Relaxed structures from a DFT study of a vacancy of C in C (Fd-3m)

They can include metastable forms and reference structures, such as a clean host or a free molecule. Learned potentials proposed many of the starting structures, and made any amorphous part.

A periodic cell (C215), relaxed in HSE06:
215
Lattice="0 0 10.6793 0 -10.6793 0 10.6793 0 0" pbc="T T T"
C 0.447 -10.236 0.443
C 7.567 -10.233 0.445
C 2.226 -8.456 0.442
C 5.785 -8.454 0.444
C 9.346 -8.454 0.444
C 0.445 -6.675 0.444
C 4.005 -6.673 0.442
C 7.564 -6.674 0.444
C 5.784 -4.893 0.443
C 9.343 -4.896 0.445
C 4.005 -3.111 0.446
C 7.566 -3.115 0.445
C 2.226 -1.338 0.446
C 9.344 -1.335 0.445
C 4.008 -10.231 0.451
C 2.223 -4.897 0.451
C 0.433 -3.115 0.457
C 5.798 -1.335 0.457
C 3.115 -9.343 1.336
C 6.675 -9.344 1.334
C 10.236 -9.345 1.333
C 1.336 -7.566 1.333
C 4.895 -7.563 1.333
C 8.455 -7.564 1.334
C 3.115 -5.785 1.336
C 6.674 -5.784 1.333
C 10.235 -5.785 1.334
C 1.333 -4.005 1.338
C 4.894 -4.004 1.334
C 8.454 -4.005 1.335
C 3.115 -2.225 1.335
C 6.681 -2.225 1.34
C 10.229 -2.224 1.34
C 1.336 -0.446 1.334
C 4.898 -0.445 1.338
C 8.456 -0.444 1.335
C 2.225 -10.234 2.224
C 5.786 -10.233 2.226
C 9.345 -10.234 2.224
C 0.446 -8.454 2.223
C 4.006 -8.453 2.225
C 7.565 -8.454 2.224
C 2.225 -6.676 2.225
C 5.785 -6.674 2.223
C 9.345 -6.675 2.224
C 0.444 -4.896 2.226
C 4.005 -4.895 2.224
C 7.565 -4.895 2.224
C 2.225 -3.115 2.225
C 5.786 -3.115 2.225
C 9.343 -3.115 2.227
C 0.445 -1.335 2.225
C 4.006 -1.335 2.225
C 7.568 -1.335 2.227
C 1.335 -9.344 3.114
C 4.895 -9.344 3.115
C 8.455 -9.344 3.114
C 3.115 -7.564 3.114
C 6.675 -7.564 3.114
C 10.235 -7.564 3.114
C 1.335 -5.785 3.115
C 4.895 -5.785 3.114
C 8.455 -5.785 3.114
C 3.115 -4.005 3.114
C 6.676 -4.005 3.113
C 10.234 -4.005 3.115
C 1.335 -2.225 3.114
C 4.896 -2.225 3.114
C 8.455 -2.225 3.114
C 3.115 -0.444 3.114
C 6.676 -0.444 3.115
C 10.234 -0.444 3.113
C 0.444 -10.233 4.002
C 4.005 -10.234 4.004
C 7.565 -10.234 4.004
C 2.225 -8.453 4.004
C 5.785 -8.454 4.005
C 9.345 -8.454 4.004
C 0.446 -6.674 4.005
C 4.006 -6.676 4.004
C 7.565 -6.675 4.004
C 2.225 -4.895 4.004
C 5.786 -4.896 4.002
C 9.345 -4.895 4.004
C 0.445 -3.115 4.003
C 4.006 -3.115 4.003
C 7.568 -3.115 4.002
C 2.225 -1.335 4.003
C 5.786 -1.335 4.003
C 9.343 -1.335 4.002
C 3.115 -9.343 4.893
C 6.674 -9.345 4.895
C 10.235 -9.344 4.894
C 1.336 -7.563 4.895
C 4.895 -7.566 4.895
C 8.455 -7.564 4.894
C 3.115 -5.785 4.893
C 6.675 -5.785 4.894
C 10.236 -5.784 4.895
C 1.336 -4.004 4.894
C 4.898 -4.005 4.891
C 8.456 -4.005 4.893
C 3.115 -2.225 4.893
C 6.681 -2.224 4.889
C 10.229 -2.225 4.889
C 1.333 -0.445 4.891
C 4.894 -0.446 4.894
C 8.454 -0.444 4.893
C 2.223 -10.231 5.777
C 5.784 -10.236 5.785
C 9.343 -10.233 5.783
C 0.445 -8.454 5.784
C 4.005 -8.456 5.786
C 7.564 -8.454 5.784
C 2.226 -6.673 5.786
C 5.785 -6.675 5.784
C 9.346 -6.674 5.784
C 0.447 -4.893 5.785
C 4.008 -4.897 5.777
C 7.567 -4.896 5.783
C 2.226 -3.111 5.782
C 5.798 -3.115 5.771
C 9.344 -3.115 5.783
C 0.433 -1.335 5.771
C 4.005 -1.338 5.782
C 7.566 -1.335 5.783
C 4.892 -9.35 6.677
C 1.335 -9.345 6.674
C 8.455 -9.344 6.674
C 3.115 -7.564 6.675
C 6.674 -7.566 6.674
C 10.236 -7.563 6.674
C 1.338 -5.778 6.677
C 4.896 -5.784 6.674
C 8.456 -5.785 6.674
C 3.117 -3.99 6.678
C 6.678 -4.005 6.672
C 10.235 -4.004 6.675
C 1.329 -2.225 6.668
C 4.901 -2.225 6.668
C 8.455 -2.225 6.673
C 3.113 -0.46 6.679
C 6.675 -0.446 6.675
C 10.232 -0.445 6.672
C 4.088 -3.166 7.481
C 2.143 -1.284 7.481
C 0.439 -10.231 7.562
C 4 -10.246 7.569
C 7.565 -10.234 7.564
C 2.226 -8.456 7.564
C 5.783 -8.456 7.565
C 9.345 -8.453 7.564
C 0.447 -6.673 7.565
C 4.005 -6.672 7.564
C 7.565 -6.676 7.564
C 2.231 -4.883 7.569
C 5.792 -4.897 7.562
C 9.345 -4.895 7.564
C 0.444 -3.111 7.564
C 7.566 -3.115 7.564
C 5.787 -1.338 7.564
C 9.344 -1.335 7.564
C 3.115 -9.351 8.454
C 6.677 -9.343 8.454
C 10.233 -9.343 8.454
C 1.337 -7.564 8.454
C 4.894 -7.564 8.454
C 8.455 -7.564 8.454
C 3.115 -5.778 8.454
C 6.677 -5.785 8.454
C 10.233 -5.785 8.454
C 1.34 -3.989 8.456
C 4.891 -3.99 8.452
C 8.455 -4.005 8.454
C 6.676 -2.225 8.454
C 10.234 -2.225 8.454
C 1.34 -0.46 8.452
C 4.891 -0.46 8.456
C 8.455 -0.444 8.454
C 2.231 -10.246 9.339
C 5.792 -10.231 9.346
C 9.345 -10.234 9.344
C 0.447 -8.456 9.343
C 4.005 -8.456 9.343
C 7.565 -8.453 9.344
C 2.226 -6.672 9.343
C 5.783 -6.673 9.343
C 9.345 -6.676 9.344
C 0.439 -4.897 9.346
C 4 -4.883 9.339
C 7.565 -4.895 9.344
C 5.787 -3.111 9.343
C 9.344 -3.115 9.344
C 0.444 -1.338 9.343
C 7.566 -1.335 9.344
C 2.143 -3.166 9.426
C 4.088 -1.284 9.426
C 1.338 -9.35 10.231
C 4.896 -9.345 10.234
C 8.456 -9.344 10.234
C 3.115 -7.564 10.232
C 6.674 -7.563 10.233
C 10.236 -7.566 10.233
C 1.335 -5.784 10.234
C 4.892 -5.778 10.231
C 8.455 -5.785 10.234
C 3.113 -3.989 10.229
C 6.675 -4.004 10.233
C 10.232 -4.005 10.236
C 1.329 -2.225 10.24
C 4.901 -2.225 10.24
C 8.455 -2.225 10.234
C 3.117 -0.46 10.229
C 6.678 -0.445 10.236
C 10.235 -0.446 10.233

A periodic cell (C215, net moment 2 μB), relaxed in HSE06:
215
Lattice="0 0 10.6793 0 -10.6793 0 10.6793 0 0" pbc="T T T"
C 0.447 -10.234 0.444
C 4.016 -10.223 0.437
C 7.571 -10.237 0.449
C 2.228 -8.453 0.443
C 9.344 -8.456 0.445
C 0.445 -6.675 0.445
C 4.003 -6.668 0.449
C 2.22 -4.889 0.445
C 5.783 -4.895 0.445
C 9.343 -4.897 0.447
C 0.444 -3.116 0.445
C 4.005 -3.113 0.444
C 7.565 -3.115 0.445
C 2.224 -1.336 0.443
C 5.786 -1.332 0.443
C 9.351 -1.34 0.445
C 7.547 -6.692 0.456
C 3.124 -9.337 1.327
C 10.237 -9.345 1.335
C 1.336 -7.564 1.334
C 8.455 -7.57 1.337
C 3.103 -5.771 1.335
C 6.669 -5.784 1.337
C 10.234 -5.785 1.335
C 1.333 -4.002 1.334
C 4.894 -4.002 1.335
C 8.454 -4.005 1.335
C 3.117 -2.222 1.333
C 6.676 -2.224 1.334
C 10.238 -2.227 1.334
C 8.469 -0.457 1.335
C 1.338 -0.443 1.333
C 4.902 -0.436 1.327
C 6.775 -9.415 1.404
C 4.824 -7.464 1.405
C 2.231 -10.23 2.22
C 5.792 -10.223 2.213
C 9.35 -10.236 2.226
C 0.447 -8.454 2.224
C 7.571 -8.459 2.226
C 4.016 -8.448 2.213
C 2.223 -6.671 2.225
C 5.78 -6.668 2.226
C 9.344 -6.676 2.224
C 0.444 -4.894 2.225
C 4.003 -4.889 2.226
C 7.564 -4.895 2.224
C 2.225 -3.112 2.224
C 5.785 -3.113 2.224
C 9.346 -3.116 2.225
C 0.448 -1.335 2.224
C 4.009 -1.329 2.22
C 7.568 -1.337 2.225
C 1.338 -9.343 3.112
C 4.902 -9.337 3.105
C 8.469 -9.345 3.126
C 3.111 -7.56 3.118
C 6.673 -7.567 3.111
C 10.236 -7.565 3.115
C 1.333 -5.783 3.115
C 4.894 -5.771 3.126
C 8.454 -5.786 3.114
C 3.114 -4.001 3.115
C 6.675 -4.003 3.115
C 10.234 -4.005 3.115
C 1.337 -2.223 3.114
C 4.896 -2.222 3.112
C 8.456 -2.226 3.115
C 3.119 -0.441 3.11
C 6.679 -0.449 3.118
C 10.239 -0.446 3.115
C 0.448 -10.234 4.004
C 4.009 -10.23 3.998
C 7.568 -10.235 4.006
C 2.224 -8.453 4.005
C 5.786 -8.453 4.001
C 9.351 -8.455 4.009
C 0.445 -6.674 4.005
C 4.004 -6.671 4.006
C 7.563 -6.676 4.002
C 2.225 -4.893 4.004
C 5.784 -4.889 4.009
C 9.344 -4.895 4.005
C 0.446 -3.114 4.004
C 4.005 -3.112 4.004
C 7.566 -3.115 4.005
C 2.227 -1.333 4.002
C 5.786 -1.336 4.005
C 9.346 -1.335 4.004
C 3.117 -9.343 4.891
C 6.676 -9.344 4.893
C 10.238 -9.345 4.896
C 1.334 -7.564 4.895
C 4.895 -7.564 4.893
C 8.455 -7.565 4.895
C 3.114 -5.783 4.895
C 6.674 -5.784 4.895
C 10.234 -5.785 4.895
C 1.335 -4.004 4.894
C 4.895 -4.002 4.896
C 8.455 -4.006 4.895
C 3.115 -2.223 4.892
C 6.676 -2.226 4.895
C 10.235 -2.225 4.894
C 1.337 -0.445 4.892
C 4.896 -0.443 4.891
C 8.456 -0.446 4.895
C 2.225 -10.234 5.781
C 5.785 -10.234 5.782
C 9.346 -10.235 5.785
C 0.444 -8.455 5.785
C 4.005 -8.454 5.782
C 7.565 -8.455 5.784
C 2.224 -6.674 5.784
C 5.784 -6.675 5.784
C 9.343 -6.675 5.785
C 0.444 -4.895 5.784
C 4.004 -4.894 5.785
C 7.564 -4.896 5.785
C 2.225 -3.114 5.783
C 5.784 -3.116 5.785
C 9.344 -3.115 5.784
C 0.446 -1.335 5.783
C 4.005 -1.335 5.781
C 7.566 -1.336 5.784
C 1.333 -9.345 6.671
C 4.894 -9.345 6.671
C 8.454 -9.346 6.674
C 3.114 -7.565 6.672
C 6.673 -7.566 6.674
C 10.233 -7.565 6.675
C 1.334 -5.785 6.675
C 4.894 -5.785 6.674
C 8.454 -5.785 6.675
C 3.114 -4.005 6.674
C 6.675 -4.006 6.675
C 10.234 -4.005 6.674
C 1.335 -2.225 6.673
C 4.895 -2.227 6.671
C 8.455 -2.226 6.675
C 3.114 -0.446 6.67
C 6.675 -0.446 6.672
C 10.234 -0.446 6.674
C 0.444 -10.235 7.563
C 4.003 -10.236 7.558
C 7.564 -10.235 7.564
C 2.22 -8.455 7.558
C 5.783 -8.456 7.564
C 9.343 -8.457 7.566
C 0.444 -6.675 7.565
C 4.005 -6.676 7.564
C 7.562 -6.677 7.566
C 2.224 -4.895 7.564
C 5.782 -4.897 7.566
C 9.343 -4.896 7.565
C 0.444 -3.115 7.564
C 4.004 -3.116 7.563
C 7.564 -3.116 7.565
C 2.225 -1.335 7.562
C 5.784 -1.34 7.558
C 9.344 -1.336 7.564
C 3.103 -9.345 8.44
C 4.894 -0.457 8.44
C 6.669 -9.348 8.453
C 10.234 -9.346 8.454
C 1.334 -7.565 8.453
C 4.892 -7.57 8.453
C 8.454 -7.564 8.454
C 3.115 -5.786 8.455
C 6.675 -5.785 8.454
C 10.233 -5.785 8.454
C 1.334 -4.006 8.454
C 4.894 -4.005 8.454
C 8.454 -4.006 8.454
C 3.114 -2.226 8.452
C 6.674 -2.226 8.453
C 10.234 -2.226 8.454
C 1.333 -0.446 8.452
C 8.454 -0.445 8.455
C 2.223 -10.235 9.34
C 5.78 -10.236 9.337
C 9.344 -10.235 9.345
C 0.445 -8.455 9.344
C 4.003 -8.459 9.337
C 2.227 -6.676 9.345
C 9.342 -6.677 9.346
C 0.444 -4.896 9.344
C 4.005 -4.895 9.345
C 7.562 -4.897 9.346
C 2.224 -3.115 9.343
C 5.784 -3.115 9.344
C 9.343 -3.116 9.344
C 0.445 -1.336 9.343
C 4.004 -1.337 9.34
C 7.563 -1.333 9.345
C 7.547 -8.466 9.361
C 5.773 -6.692 9.361
C 4.825 -9.415 10.133
C 1.336 -9.344 10.233
C 8.455 -9.348 10.239
C 3.118 -7.567 10.236
C 10.234 -7.566 10.235
C 6.719 -7.52 10.189
C 1.334 -5.784 10.234
C 4.892 -5.784 10.239
C 8.454 -5.785 10.233
C 3.114 -4.003 10.234
C 6.673 -4.005 10.235
C 10.233 -4.006 10.234
C 1.334 -2.226 10.233
C 4.895 -2.224 10.233
C 8.455 -2.226 10.234
C 3.111 -0.449 10.229
C 6.672 -0.442 10.236
C 10.236 -0.446 10.234

A periodic cell (C215, charge -1, net moment 1 μB), relaxed in HSE06:
215
Lattice="0 0 10.6793 0 -10.6793 0 10.6793 0 0" pbc="T T T"
C 0.448 -10.237 0.442
C 4.003 -10.23 0.45
C 7.566 -10.235 0.444
C 2.226 -8.456 0.444
C 5.785 -8.455 0.444
C 9.346 -8.455 0.444
C 0.446 -6.675 0.444
C 4.006 -6.675 0.444
C 7.565 -6.674 0.444
C 5.784 -4.893 0.443
C 9.345 -4.895 0.444
C 0.441 -3.113 0.45
C 4.003 -3.113 0.439
C 7.565 -3.115 0.444
C 2.229 -1.339 0.438
C 9.346 -1.336 0.444
C 2.229 -4.902 0.451
C 5.792 -1.339 0.451
C 3.117 -9.342 1.337
C 6.675 -9.345 1.334
C 10.236 -9.346 1.333
C 1.336 -7.565 1.334
C 4.896 -7.564 1.334
C 8.455 -7.565 1.334
C 3.115 -5.788 1.338
C 6.674 -5.784 1.334
C 10.236 -5.785 1.334
C 1.336 -4.006 1.335
C 4.893 -4.003 1.331
C 8.455 -4.005 1.334
C 3.116 -2.226 1.33
C 6.679 -2.224 1.338
C 10.233 -2.226 1.337
C 1.339 -0.448 1.331
C 4.896 -0.446 1.335
C 8.456 -0.445 1.334
C 2.226 -10.235 2.223
C 5.785 -10.235 2.225
C 9.345 -10.235 2.223
C 0.446 -8.455 2.223
C 4.005 -8.453 2.226
C 7.565 -8.455 2.224
C 2.226 -6.676 2.226
C 5.785 -6.674 2.224
C 9.345 -6.675 2.224
C 0.446 -4.895 2.225
C 4.006 -4.895 2.224
C 7.565 -4.895 2.224
C 2.226 -3.115 2.223
C 5.785 -3.115 2.224
C 9.344 -3.115 2.226
C 0.446 -1.336 2.223
C 4.005 -1.336 2.223
C 7.567 -1.336 2.226
C 1.336 -9.344 3.113
C 4.895 -9.345 3.115
C 8.455 -9.345 3.114
C 3.116 -7.565 3.114
C 6.675 -7.565 3.114
C 10.235 -7.564 3.114
C 1.336 -5.784 3.115
C 4.896 -5.785 3.114
C 8.455 -5.785 3.114
C 3.116 -4.004 3.115
C 6.675 -4.005 3.114
C 10.235 -4.005 3.115
C 1.336 -2.225 3.114
C 4.895 -2.225 3.115
C 8.455 -2.225 3.114
C 3.116 -0.446 3.114
C 6.675 -0.445 3.115
C 10.235 -0.445 3.113
C 0.445 -10.234 4.002
C 4.005 -10.235 4.004
C 7.564 -10.235 4.005
C 2.226 -8.452 4.002
C 5.785 -8.455 4.005
C 9.345 -8.454 4.004
C 0.446 -6.674 4.005
C 4.005 -6.676 4.003
C 7.565 -6.675 4.004
C 2.226 -4.894 4.005
C 5.785 -4.895 4.004
C 9.346 -4.895 4.005
C 0.446 -3.115 4.004
C 4.005 -3.115 4.005
C 7.567 -3.115 4.003
C 2.226 -1.335 4.004
C 5.785 -1.336 4.005
C 9.343 -1.335 4.002
C 3.115 -9.34 4.89
C 6.674 -9.346 4.895
C 10.235 -9.344 4.894
C 1.336 -7.563 4.894
C 4.895 -7.565 4.895
C 8.455 -7.564 4.894
C 3.117 -5.787 4.892
C 6.675 -5.785 4.895
C 10.236 -5.783 4.895
C 1.339 -4.002 4.898
C 4.896 -4.005 4.894
C 8.456 -4.005 4.895
C 3.115 -2.225 4.898
C 6.678 -2.226 4.892
C 10.23 -2.224 4.89
C 1.334 -0.444 4.891
C 4.893 -0.448 4.898
C 8.454 -0.445 4.894
C 2.226 -10.224 5.774
C 5.783 -10.237 5.786
C 9.343 -10.234 5.783
C 0.445 -8.453 5.783
C 4.005 -8.455 5.785
C 7.564 -8.455 5.784
C 2.226 -6.674 5.785
C 5.785 -6.675 5.785
C 9.346 -6.674 5.784
C 0.448 -4.893 5.786
C 4.003 -4.9 5.779
C 7.566 -4.895 5.784
C 2.23 -3.112 5.791
C 5.791 -3.113 5.779
C 9.345 -3.115 5.785
C 0.435 -1.336 5.774
C 4.002 -1.339 5.791
C 7.564 -1.336 5.785
C 1.334 -9.341 6.673
C 4.893 -9.348 6.677
C 8.454 -9.344 6.674
C 3.116 -7.564 6.675
C 6.675 -7.565 6.674
C 10.235 -7.563 6.674
C 1.339 -5.781 6.677
C 4.896 -5.785 6.674
C 8.456 -5.784 6.674
C 3.124 -3.997 6.684
C 6.676 -4.006 6.674
C 10.239 -4.002 6.677
C 1.336 -2.219 6.675
C 4.888 -2.233 6.684
C 8.455 -2.225 6.675
C 3.109 -0.446 6.675
C 6.672 -0.448 6.677
C 10.232 -0.444 6.673
C 4.061 -3.171 7.516
C 2.136 -1.245 7.474
C 0.435 -10.224 7.564
C 4.002 -10.241 7.568
C 7.564 -10.235 7.564
C 2.226 -8.455 7.564
C 5.785 -8.456 7.565
C 9.343 -8.452 7.564
C 0.446 -6.674 7.564
C 4.005 -6.674 7.565
C 7.567 -6.676 7.565
C 2.229 -4.889 7.567
C 5.792 -4.902 7.567
C 9.346 -4.894 7.565
C 0.452 -3.112 7.568
C 7.564 -3.115 7.565
C 5.779 -1.339 7.567
C 9.345 -1.335 7.564
C 4.89 -3.999 8.447
C 1.336 -0.446 8.448
C 3.115 -9.348 8.454
C 6.678 -9.342 8.455
C 10.23 -9.34 8.453
C 1.336 -7.564 8.454
C 4.895 -7.565 8.454
C 8.455 -7.565 8.454
C 3.116 -5.781 8.455
C 6.679 -5.788 8.453
C 10.233 -5.787 8.455
C 1.346 -3.997 8.462
C 8.455 -4.004 8.454
C 6.671 -2.226 8.455
C 10.239 -2.225 8.454
C 4.888 -0.455 8.462
C 8.455 -0.446 8.454
C 2.23 -10.241 9.34
C 5.791 -10.23 9.342
C 9.345 -10.235 9.344
C 0.446 -8.455 9.344
C 4.005 -8.456 9.344
C 7.567 -8.453 9.344
C 2.226 -6.674 9.344
C 5.785 -6.675 9.344
C 9.344 -6.676 9.344
C 0.441 -4.9 9.342
C 4.003 -4.889 9.342
C 7.565 -4.895 9.344
C 5.78 -3.113 9.342
C 9.346 -3.115 9.344
C 0.452 -1.339 9.34
C 7.564 -1.336 9.344
C 2.177 -3.171 9.4
C 4.061 -1.287 9.4
C 1.339 -9.348 10.231
C 4.896 -9.345 10.234
C 8.456 -9.345 10.234
C 3.116 -7.565 10.233
C 6.675 -7.564 10.234
C 10.235 -7.565 10.234
C 1.336 -5.785 10.234
C 4.893 -5.782 10.231
C 8.455 -5.785 10.234
C 3.109 -3.999 10.228
C 6.672 -4.003 10.231
C 10.235 -4.005 10.234
C 1.346 -2.233 10.226
C 4.89 -2.218 10.228
C 8.455 -2.225 10.233
C 3.124 -0.455 10.226
C 6.676 -0.446 10.234
C 10.239 -0.448 10.231

A periodic cell (C215, charge -2, net moment 2 μB), relaxed in HSE06:
215
Lattice="0 0 10.6793 0 -10.6793 0 10.6793 0 0" pbc="T T T"
C 0.447 -10.233 0.444
C 4.023 -10.221 0.436
C 7.566 -10.236 0.45
C 2.234 -8.453 0.446
C 9.341 -8.456 0.443
C 0.445 -6.676 0.445
C 7.551 -6.693 0.436
C 5.783 -4.904 0.446
C 9.345 -4.894 0.443
C 0.443 -3.113 0.445
C 4.006 -3.115 0.445
C 7.563 -3.117 0.444
C 2.225 -1.336 0.443
C 5.786 -1.331 0.443
C 9.351 -1.341 0.445
C 4.01 -6.68 0.478
C 2.215 -4.885 0.45
C 3.129 -9.332 1.333
C 10.234 -9.344 1.333
C 1.336 -7.564 1.335
C 8.446 -7.57 1.329
C 3.099 -5.769 1.331
C 6.662 -5.799 1.333
C 10.232 -5.786 1.334
C 1.329 -3.999 1.334
C 4.894 -4.006 1.335
C 8.452 -4.008 1.334
C 3.116 -2.223 1.334
C 6.674 -2.225 1.333
C 10.236 -2.227 1.333
C 8.465 -0.456 1.327
C 1.338 -0.442 1.334
C 4.9 -0.436 1.329
C 6.739 -9.409 1.368
C 4.821 -7.492 1.407
C 2.232 -10.227 2.22
C 5.793 -10.221 2.206
C 9.345 -10.235 2.222
C 0.445 -8.454 2.223
C 7.551 -8.463 2.206
C 4.01 -8.421 2.219
C 2.221 -6.671 2.228
C 5.751 -6.68 2.218
C 9.339 -6.679 2.22
C 0.442 -4.894 2.225
C 4.001 -4.891 2.227
C 7.557 -4.902 2.22
C 2.224 -3.111 2.225
C 5.784 -3.115 2.223
C 9.343 -3.116 2.223
C 0.446 -1.333 2.224
C 4.009 -1.329 2.22
C 7.565 -1.336 2.222
C 1.336 -9.341 3.115
C 4.896 -9.332 3.099
C 8.457 -9.341 3.115
C 3.099 -7.568 3.13
C 6.662 -7.566 3.099
C 10.232 -7.565 3.113
C 1.331 -5.784 3.115
C 4.898 -5.769 3.129
C 8.449 -5.788 3.111
C 3.114 -4.001 3.115
C 6.672 -4.006 3.114
C 10.232 -4.005 3.114
C 1.335 -2.222 3.114
C 4.895 -2.223 3.113
C 8.453 -2.226 3.113
C 3.118 -0.439 3.111
C 6.671 -0.448 3.115
C 10.235 -0.444 3.113
C 0.446 -10.233 4.003
C 4.009 -10.227 3.997
C 7.564 -10.233 4.001
C 5.783 -8.453 3.995
C 9.345 -8.456 4.004
C 2.215 -8.448 4.014
C 0.442 -6.674 4.005
C 4.001 -6.671 4.008
C 7.557 -6.679 3.997
C 2.224 -4.894 4.005
C 5.778 -4.885 4.014
C 9.341 -4.896 4.002
C 0.444 -3.114 4.004
C 4.004 -3.111 4.005
C 7.563 -3.116 4.003
C 2.227 -1.331 4.002
C 5.786 -1.336 4.004
C 9.344 -1.334 4.002
C 3.114 -9.341 4.893
C 6.673 -9.343 4.89
C 10.235 -9.343 4.894
C 1.329 -7.565 4.9
C 4.894 -7.564 4.892
C 8.452 -7.565 4.891
C 3.114 -5.784 4.897
C 6.672 -5.784 4.893
C 10.232 -5.785 4.894
C 1.334 -4.004 4.894
C 4.895 -3.999 4.9
C 8.453 -4.006 4.893
C 3.115 -2.222 4.894
C 6.674 -2.226 4.894
C 10.234 -2.224 4.893
C 1.336 -0.443 4.893
C 4.895 -0.442 4.891
C 8.454 -0.444 4.892
C 2.226 -10.233 5.783
C 5.785 -10.233 5.782
C 9.345 -10.234 5.782
C 0.443 -8.453 5.786
C 4.006 -8.454 5.784
C 7.563 -8.455 5.782
C 2.224 -6.674 5.787
C 5.784 -6.676 5.784
C 9.343 -6.675 5.783
C 0.444 -4.895 5.785
C 4.004 -4.894 5.787
C 7.563 -4.896 5.783
C 2.225 -3.114 5.785
C 5.784 -3.113 5.786
C 9.344 -3.115 5.783
C 0.446 -1.334 5.783
C 4.005 -1.333 5.783
C 7.565 -1.335 5.782
C 1.335 -9.343 6.673
C 4.896 -9.344 6.674
C 8.455 -9.345 6.672
C 3.116 -7.564 6.676
C 6.674 -7.566 6.674
C 10.236 -7.566 6.672
C 1.335 -5.785 6.677
C 4.895 -5.786 6.676
C 8.454 -5.786 6.673
C 3.115 -4.005 6.677
C 6.674 -4.004 6.673
C 10.234 -4.005 6.674
C 1.336 -2.224 6.674
C 4.896 -2.227 6.672
C 8.454 -2.225 6.673
C 3.116 -0.444 6.673
C 6.675 -0.446 6.672
C 10.235 -0.445 6.673
C 0.447 -10.234 7.564
C 4.007 -10.235 7.563
C 7.564 -10.233 7.564
C 2.225 -8.455 7.563
C 5.786 -8.456 7.567
C 9.351 -8.454 7.558
C 0.446 -6.675 7.565
C 4.009 -6.679 7.57
C 7.565 -6.677 7.563
C 2.227 -4.896 7.567
C 5.786 -4.894 7.563
C 9.344 -4.896 7.564
C 0.446 -3.115 7.564
C 4.005 -3.116 7.565
C 7.565 -3.116 7.564
C 2.227 -1.334 7.564
C 5.784 -1.341 7.558
C 9.345 -1.335 7.564
C 8.465 -7.571 8.443
C 4.901 -0.455 8.443
C 3.114 -9.341 8.451
C 6.676 -9.345 8.456
C 10.237 -9.345 8.453
C 1.338 -7.564 8.456
C 4.9 -7.57 8.462
C 3.118 -5.788 8.459
C 6.671 -5.784 8.451
C 10.235 -5.786 8.455
C 1.336 -4.006 8.456
C 4.895 -4.008 8.456
C 8.454 -4.007 8.454
C 3.116 -2.225 8.455
C 6.675 -2.227 8.453
C 10.235 -2.225 8.454
C 1.337 -0.444 8.454
C 8.455 -0.445 8.454
C 2.228 -10.233 9.345
C 5.779 -10.235 9.343
C 9.344 -10.233 9.345
C 0.447 -8.455 9.345
C 7.566 -8.449 9.342
C 9.345 -6.677 9.343
C 0.446 -4.896 9.345
C 7.564 -4.898 9.345
C 2.226 -3.116 9.345
C 5.785 -3.117 9.345
C 9.345 -3.116 9.344
C 0.447 -1.335 9.344
C 4.007 -1.336 9.343
C 7.564 -1.335 9.345
C 4.023 -8.463 9.357
C 2.232 -6.679 9.351
C 5.793 -6.693 9.357
C 4.009 -4.902 9.351
C 4.86 -9.409 10.169
C 1.339 -9.343 10.235
C 8.453 -9.346 10.232
C 3.129 -7.566 10.246
C 10.234 -7.566 10.234
C 6.739 -7.531 10.169
C 1.336 -5.784 10.237
C 4.896 -5.799 10.246
C 8.457 -5.784 10.237
C 3.114 -4.006 10.237
C 6.673 -4.009 10.235
C 10.235 -4.004 10.235
C 1.335 -2.226 10.235
C 4.896 -2.225 10.234
C 8.455 -2.227 10.233
C 3.114 -0.448 10.237
C 6.676 -0.443 10.233
C 10.237 -0.446 10.233
